Relaxed point defects in LaPt2B (P6222)

Each is one defect in a periodic cell, named by the atoms that it adds and removes. Nearby atoms may have rearranged, and its site needn't be the most stable one. Unless it was free, the lattice is the bulk crystal's, which may come from another functional.

One La vacancy (B12La11Pt24), relaxed in r2SCAN:
47
Lattice="-2.7764 4.8089 -7.9776 -2.7764 4.8089 7.9776 11.1057 0 0" pbc="T T T"
Pt -1.484 4.016 -5.319
Pt 4.096 4.051 -5.31
Pt 1.484 5.601 -5.319
Pt 7.009 5.566 -5.31
B 0 4.809 -3.994
B 5.553 4.809 -3.931
La 9.718 2.397 -2.682
Pt 1.503 4.061 -2.671
Pt -1.503 5.556 -2.671
La 1.388 7.221 -2.682
La 4.126 2.286 -2.594
Pt 7.032 4.063 -2.61
Pt 4.074 5.554 -2.61
La -4.126 7.332 -2.594
B 1.4 2.376 -1.337
B 6.908 2.367 -1.282
B -1.4 7.242 -1.337
B 4.197 7.251 -1.282
Pt 0.071 1.411 -0.028
Pt 5.482 1.399 -0.024
Pt 8.327 3.339 -0.016
Pt 2.773 3.364 -0.035
La 0 4.809 -0.037
La 5.553 4.809 -0.009
Pt -2.773 6.254 -0.035
Pt 2.779 6.279 -0.016
Pt -0.071 8.207 -0.028
Pt 5.623 8.219 -0.024
B -1.353 2.365 1.247
B 1.353 7.252 1.247
B 4.145 2.381 1.265
B -4.145 7.237 1.265
La 1.416 2.314 2.549
La -1.416 7.303 2.549
La 6.945 2.373 2.634
Pt -1.478 4.053 2.584
Pt 4.049 4.071 2.6
Pt 7.056 5.547 2.6
Pt 1.478 5.564 2.584
La 4.161 7.245 2.634
B 0 4.809 3.912
B 5.553 4.809 3.916
Pt 1.494 4.01 5.227
Pt -1.494 5.608 5.227
Pt 7.011 4.061 5.295
Pt 4.095 5.557 5.295
La 5.553 4.809 7.967
